Relaxed structures from a DFT study of an O vacancy near the interface of SiO2 on Si3N4

They can include metastable forms and reference structures, such as a clean host or a free molecule. Learned potentials proposed many of the starting structures, and made any amorphous part.

A periodic cell (H22N162O149Si194), relaxed in HSE06:
527
Lattice="11.3 11.3 0 -11.3 11.3 0 0.0291 0.0511 25.4063" pbc="T T T"
O -4.997 10.153 0.138
O 6.294 10.159 0.138
Si -4.434 8.633 0.246
Si 6.864 8.643 0.243
Si -8.09 9.73 0.301
Si 3.208 9.737 0.315
O -0.827 10.602 0.338
O 10.506 10.6 0.325
O -2.288 5.902 0.363
N 1.797 6.491 0.397
N -0.581 7.875 0.444
O -2.288 17.207 0.355
N 1.787 17.777 0.353
N -0.587 19.18 0.438
Si -1.688 2.25 0.66
Si -1.684 13.57 0.7
O -0.223 2.929 0.846
O 5.016 5.947 0.823
N -7.106 8.378 0.816
N 4.191 8.377 0.811
O 5.002 17.225 0.794
N 1.67 9.276 0.888
N 1.674 20.568 0.876
Si 1.145 2.012 0.999
O -0.233 14.263 0.952
N -7.537 11.154 1.068
N 3.774 11.155 1.092
Si 1.138 13.341 1.068
Si -5.154 16.11 1.065
Si 6.131 16.1 1.084
Si 3.435 4.034 1.189
N -2.998 3.104 1.297
Si -5.804 10.929 1.266
Si 5.505 10.919 1.289
N -3.021 14.42 1.282
Si 3.477 15.138 1.335
O 2.527 2.688 1.445
Si -1.29 6.621 1.415
Si -1.294 17.926 1.41
N 6.274 12.34 1.635
N -5.066 12.375 1.569
N -6.26 14.855 1.606
O 2.545 13.853 1.685
N 5.089 14.818 1.729
N -4.676 7.98 1.836
N 6.624 7.983 1.829
N -2.066 12.198 1.839
N 9.273 12.185 1.821
Si -0.706 11.15 1.893
Si 10.638 11.152 1.88
N -0.098 5.518 2.019
Si 1.513 6.176 2.02
N -0.102 16.819 2.008
Si 1.52 17.441 1.974
Si -3.564 12.924 2.06
Si 7.783 12.906 2.085
N 0.701 0.917 2.209
N 0.657 12.2 2.219
N 2.71 16.271 2.342
N 2.73 5.029 2.396
N -4.185 5.29 2.428
Si -6.268 8.443 2.379
Si 5.025 8.425 2.377
N -4.192 16.6 2.422
Si 1.288 9.218 2.584
Si -5.843 13.51 2.638
Si 1.304 20.501 2.572
Si 5.523 13.464 2.73
Si -3.258 3.904 2.806
N -6.104 10.09 2.79
N 5.195 10.063 2.804
Si -3.283 15.209 2.8
N -2.155 7.116 2.899
N -0.335 9.796 2.861
Si -7.562 11.047 2.86
Si 3.75 11.033 2.886
N -2.156 18.418 2.895
H -1.029 20.386 2.94
N -0.31 21.094 2.851
Si -3.909 6.931 2.953
H -1.04 9.074 2.955
Si -3.912 18.239 2.951
N 1.447 7.578 3.12
N 1.469 18.853 3.082
N -4.29 13.884 3.376
N 7.081 13.857 3.417
Si -0.313 4.623 3.466
H 3.65 6.853 3.455
N -8.919 10.198 3.503
N 2.374 10.205 3.513
Si -0.333 15.922 3.456
H 3.599 18.24 3.474
N -7.045 12.619 3.571
N 4.305 12.576 3.635
N 0.894 3.431 3.725
N -1.803 3.849 3.745
N -6.901 7.512 3.691
N 4.395 7.492 3.688
N 0.864 14.731 3.743
N -1.825 15.148 3.732
Si 0.718 1.705 3.821
Si 0.698 13 3.833
Si 2.389 4.261 3.866
Si 2.37 15.544 3.85
H -1.559 1.889 4.098
H -1.584 13.166 4.098
N -0.827 1.286 4.438
Si -1.652 6.716 4.532
N -0.843 12.584 4.454
Si -1.653 18.022 4.529
N -4.483 7.382 4.578
N 6.818 7.387 4.578
N -0.149 17.299 4.642
N -0.146 5.997 4.656
N 2.406 16.971 4.732
Si 1.333 18.221 4.727
N 2.396 5.676 4.77
Si 1.331 6.932 4.754
N -9.341 12.446 4.905
N 1.952 12.449 4.906
N 3.43 3.537 5.011
N 3.421 14.829 4.994
N -2.874 5.554 5.105
Si -9.409 10.722 5.094
Si 1.889 10.724 5.103
Si -7.778 13.173 5.091
Si 3.518 13.166 5.105
N -2.872 16.859 5.107
Si -6.065 7.21 5.157
Si 5.235 7.212 5.159
H -3.918 13.776 5.196
H 7.421 13.76 5.202
Si -2.285 15.321 5.449
Si -2.273 4.025 5.461
N 0.323 10.41 5.675
N 0.324 21.713 5.667
N -2.044 7.774 5.845
Si -1.021 11.603 5.78
Si 10.284 11.612 5.771
N -2.042 19.081 5.84
Si -3.523 6.847 5.917
N -3.257 14.011 5.944
Si -3.521 18.153 5.917
Si 3.306 4.996 5.981
N 4.867 5.671 6.023
N 8.065 14.01 5.961
Si 3.302 16.292 5.958
N 4.862 16.966 6.014
N 1.846 7.706 6.24
N -8.233 10.139 6.232
N 3.068 10.143 6.238
N 1.85 18.996 6.214
N -2.384 10.675 6.272
N 8.919 10.684 6.266
H -0.473 5.024 6.379
H -5.75 10.662 6.414
H 5.55 10.671 6.419
H -0.468 16.298 6.357
N -6.243 8.273 6.554
N 5.057 8.278 6.555
N -1.14 15.597 6.646
N -1.14 4.318 6.665
N -7.118 12.828 6.666
N 4.173 12.834 6.68
Si -7.952 8.521 6.796
Si 3.35 8.526 6.807
Si -2.013 9.078 6.893
Si -2.01 20.387 6.886
Si -7.022 11.127 6.959
Si 4.278 11.131 6.966
N -0.572 0.851 7.31
N -0.576 12.143 7.319
N 2.288 5.173 7.394
N -4.305 6.552 7.392
Si 0.348 10.632 7.381
N 2.278 16.467 7.37
Si -5.506 16.572 7.43
Si 5.787 16.57 7.425
N -4.299 17.857 7.393
Si 0.35 21.939 7.373
Si -3.838 13.784 7.541
Si 7.467 13.789 7.55
N -5.24 14.841 7.645
N 6.06 14.843 7.646
N -3.614 9.157 7.734
N 7.689 9.164 7.728
Si -3.326 10.891 7.742
Si 7.977 10.898 7.739
Si 1.828 18.09 7.741
Si 1.835 6.794 7.76
Si -4.98 8.132 7.847
Si 6.324 8.137 7.846
N -4.509 12.165 7.908
N 6.792 12.17 7.912
N -0.546 20.584 7.944
N -0.549 9.277 7.952
N -9.672 11.507 8.134
N 1.626 11.503 8.138
Si -6.625 13.842 8.076
Si 4.675 13.845 8.082
Si -1.051 15.088 8.236
N 0.583 3.158 8.27
Si -1.05 3.797 8.25
N 3.173 7.692 8.337
N 0.583 14.453 8.263
N 3.163 18.989 8.324
Si 0.53 1.494 8.404
Si 0.529 12.789 8.407
N -2.374 2.714 8.506
N -2.376 14.007 8.494
Si 1.956 4.06 8.637
Si 1.954 15.36 8.626
N -7.09 10.843 8.687
N 4.211 10.843 8.694
N 4.9 16.84 8.844
N 4.912 5.539 8.852
N -8.036 14.379 8.873
N 3.263 14.385 8.876
N 0.581 18.249 8.937
N 0.587 6.947 8.953
N -2.429 11.158 9.181
N 8.874 11.161 9.179
Si -5.641 11.666 9.226
Si 5.66 11.669 9.23
Si 0.236 8.601 9.302
Si 0.237 19.904 9.292
Si 4.308 7.012 9.443
Si -8.71 10.968 9.423
Si 2.59 10.967 9.428
Si 4.297 18.313 9.435
N -5.684 8.143 9.459
N 5.625 8.144 9.461
N -1.077 4.856 9.598
Si -1.894 12.753 9.572
Si 9.409 12.755 9.575
N -1.079 16.152 9.581
H -6.018 16.277 9.608
H 5.274 16.282 9.601
N -6.207 13.155 9.697
N 5.091 13.157 9.702
N 1.687 9.547 9.861
N 1.689 20.847 9.855
N -0.212 1.261 9.963
N -0.214 12.562 9.965
H -1.924 4.829 10.145
H -1.933 16.14 10.117
N 1.709 4.823 10.171
Si 0.25 5.736 10.211
N 1.706 16.128 10.158
Si 0.244 17.037 10.196
N -4.837 10.647 10.29
N 6.466 10.649 10.291
Si -7.735 13.592 10.408
Si 3.561 13.594 10.409
Si -3.253 11.178 10.67
Si 8.051 11.179 10.67
N -8.892 12.29 10.659
N 2.406 12.291 10.661
Si -5.429 9.135 10.837
Si 5.874 9.137 10.838
N -0.394 8.678 10.894
N -0.394 19.98 10.885
N 3.87 6.487 11.033
H -2.495 7.033 11.043
N -2.859 12.874 10.971
N 8.442 12.874 10.972
N 3.864 17.788 11.027
H -2.499 18.339 11.032
Si 2.926 16.319 11.343
Si 0.653 0.854 11.362
Si 2.932 5.018 11.351
Si 0.651 12.153 11.365
Si 1.177 9.207 11.461
Si 1.176 20.508 11.454
N -7.627 14.771 11.705
N 3.667 14.773 11.704
N -0.125 6.25 11.846
Si -1.322 7.533 11.771
N -0.131 17.551 11.832
Si -1.325 18.837 11.761
O -4.244 8.741 11.912
O 7.057 8.743 11.914
N -6.822 9.164 11.908
N 4.48 9.166 11.908
N -2.591 10.755 12.222
N 8.71 10.756 12.223
Si -7.532 7.632 12.31
Si 3.771 7.633 12.314
N -10.346 10.672 12.265
N 0.954 10.672 12.27
N 2.045 8.013 12.396
N 2.041 19.312 12.389
Si -2.214 12.467 12.48
Si 9.087 12.467 12.481
N -0.509 1.587 12.586
N -0.51 12.886 12.589
O 2.242 5.417 12.78
O 2.234 16.715 12.771
Si 1.162 6.615 12.936
O -5.694 16.034 12.937
O 5.603 16.035 12.933
Si 1.155 17.915 12.925
Si -3.853 9.931 12.992
Si 7.447 9.935 12.993
N -5.203 11.055 13.025
N 6.097 11.057 13.024
Si -6.77 14.827 13.249
Si 4.527 14.83 13.247
N -1.686 8.162 13.32
Si -6.678 10.234 13.307
Si 4.622 10.236 13.307
N -1.688 19.462 13.313
H -1.118 8.977 13.521
O -8.026 11.115 13.507
O 3.274 11.115 13.509
H -1.119 20.277 13.513
O -5.887 13.534 13.583
O 5.411 13.536 13.578
N -6.639 7.05 13.747
O -3.255 12.937 13.66
O 8.044 12.939 13.658
N 4.663 7.051 13.75
Si -9.587 10.741 13.784
Si 1.713 10.741 13.789
Si -5.288 5.959 13.91
O -3.841 6.749 13.889
Si -4.784 12.439 13.945
Si 6.515 12.443 13.942
Si -5.288 17.258 13.914
O -3.841 18.048 13.892
Si 0.119 1.875 14.127
Si 0.118 13.174 14.129
O 1.176 3.084 14.201
O 1.179 14.381 14.2
O 0.849 6.886 14.515
Si -2.884 7.936 14.519
O 0.844 18.185 14.504
Si -2.884 19.239 14.515
O 3.597 3.722 14.606
N -3.722 9.438 14.642
N 7.578 9.441 14.642
O -10.359 11.866 14.609
O 0.94 11.866 14.613
O 3.597 15.022 14.606
O 1.525 9.427 14.677
O 1.525 20.725 14.668
N -6.441 9.543 14.891
N 4.86 9.545 14.89
O -1.05 2.133 15.189
Si -6.774 7.916 15.237
Si 4.53 7.919 15.239
O -1.047 13.436 15.194
O -5.098 5.159 15.319
O -5.103 16.461 15.324
Si 2.245 3.285 15.416
Si 2.245 14.583 15.418
Si 1.54 19.322 15.449
Si 1.544 8.024 15.459
O -4.897 11.827 15.458
O 6.402 11.832 15.456
Si -5.004 10.189 15.621
Si 6.295 10.194 15.62
O 3.063 7.631 15.828
O 3.058 18.929 15.822
O -2.178 7.752 15.958
O -2.179 19.059 15.955
O -8.876 13.172 16.243
O 2.422 13.172 16.25
O -5.658 7.397 16.321
O 5.644 7.401 16.326
O 1.54 4.363 16.454
O 1.539 15.665 16.451
Si -4.96 5.968 16.707
Si -4.961 17.27 16.711
Si -1.056 1.98 16.789
Si -1.051 13.277 16.793
O -0.788 17.095 16.83
O -0.775 5.804 16.857
O 0.842 8.24 16.888
O 0.83 19.542 16.874
Si -1.993 6.789 17.24
O -5.127 9.963 17.232
O 6.164 9.973 17.232
O -2.539 12.842 17.169
O 8.759 12.841 17.169
Si -1.992 18.089 17.231
O 0.094 0.965 17.271
O -3.467 6.095 17.328
O 0.094 12.256 17.272
O -3.467 17.398 17.326
Si 0.225 4.656 17.401
Si -9.602 12.194 17.371
Si 1.699 12.192 17.38
Si 0.219 15.961 17.39
O -0.722 3.367 17.502
O -9.329 10.574 17.486
O 1.978 10.571 17.504
O -0.711 14.661 17.511
O 5.482 16.43 17.745
O -5.813 16.434 17.756
Si 1.235 9.243 18.114
Si 1.224 20.549 18.096
O -6.602 14.094 18.373
O 4.691 14.1 18.39
Si -5.45 10.767 18.608
Si 5.844 10.776 18.609
Si -3.315 13.085 18.552
Si 7.982 13.091 18.552
O -4.011 14.548 18.595
O 7.285 14.552 18.59
O -1.643 7.512 18.661
O -0.191 9.683 18.749
O -6.905 11.46 18.737
O -4.452 11.998 18.709
O 6.847 12.002 18.711
O -9.021 12.87 18.727
O 2.273 12.873 18.735
Si -5.485 15.209 18.741
Si 5.813 15.215 18.739
O -1.636 18.809 18.652
O -0.201 20.989 18.734
O 4.392 11.47 18.753
O 0.623 5.035 18.906
O 0.6 16.377 18.888
Si -7.455 12.937 19.119
Si 3.837 12.945 19.137
O 2.11 8.384 19.206
O 2.102 19.696 19.187
Si -1.32 20.14 19.543
Si -1.318 8.84 19.553
O -2.242 12.793 19.715
O 9.054 12.807 19.718
O -2.733 9.577 19.778
O 8.563 9.571 19.773
O -5.257 9.837 19.926
O 6.039 9.841 19.922
O 3.828 6.523 20.247
O -5.552 15.912 20.186
O 5.754 15.931 20.178
O 3.841 17.862 20.211
Si 0.751 4.947 20.509
Si 2.508 7.45 20.494
Si 0.743 16.262 20.489
Si 2.507 18.765 20.471
O -7.36 13.388 20.663
O 3.926 13.402 20.682
O 1.846 15.106 20.727
O 1.848 3.793 20.789
Si 7.37 9.841 20.85
O 1.306 6.425 20.921
Si -3.926 9.839 20.857
O 1.314 17.734 20.907
Si 4.841 5.576 21.11
O -0.703 8.737 21.063
Si 4.844 16.913 21.083
O -0.7 20.039 21.052
Si -2.327 12.283 21.247
Si 8.976 12.286 21.246
O -0.64 4.54 21.293
O -0.644 15.839 21.272
Si 3.151 3.194 21.533
O -3.631 11.321 21.497
O 7.672 11.32 21.493
Si 3.138 14.539 21.514
O -1.06 11.354 21.616
O 10.244 11.355 21.604
O 2.879 8.432 21.739
O 2.87 19.745 21.718
O -2.317 2.395 22.048
O 4.027 4.479 21.992
O -5.509 6.535 21.985
O 5.789 6.511 22.002
O -4.033 8.707 22.01
O 7.249 8.707 21.999
O -2.333 13.701 22.034
O 4.001 15.838 21.959
Si -0.462 9.95 22.144
Si -0.464 21.25 22.136
O 1.118 10.248 22.362
Si -1.257 14.852 22.447
O 1.114 21.552 22.362
Si -1.245 3.547 22.465
O -8.607 13.647 22.812
O 2.661 13.765 22.824
Si -4.49 7.401 22.88
Si 6.805 7.404 22.875
O 0.017 2.703 22.988
Si -9.12 9.196 22.961
Si 2.182 9.196 22.973
O -0.014 13.993 22.994
O -3.213 6.481 23.28
O -3.2 17.811 23.273
O -1.163 9.464 23.511
O -1.173 20.765 23.5
Si 1.438 2.778 23.703
O -1.962 4.329 23.692
Si 1.404 14.25 23.683
O -1.975 15.642 23.669
O 1.275 8.144 23.807
O 1.453 15.927 23.751
O 1.266 19.442 23.794
O 1.667 4.384 24.021
O 3.673 17.851 24.02
O 3.712 6.4 24.096
O -8.086 9.816 24.056
O 3.212 9.826 24.068
Si -2.964 5.362 24.439
N -5.188 7.788 24.397
N 6.107 7.797 24.391
Si -2.959 16.681 24.421
Si 2.536 16.81 24.591
H -1.77 13.135 24.734
H 9.457 13.112 24.702
O 1.436 1.656 24.869
Si 2.661 5.367 24.859
O 1.487 13.203 24.916
O -4.374 4.764 25.022
O -4.379 16.097 24.994
Si -6.594 7.17 25.143
Si 4.714 7.168 25.146
Si -1.343 9.273 25.1
Si -1.343 20.582 25.092
O 3.348 15.543 25.194
Si 1.078 7.987 25.395
O -2.862 8.884 25.356
O 8.437 8.905 25.358
Si 1.067 19.294 25.386
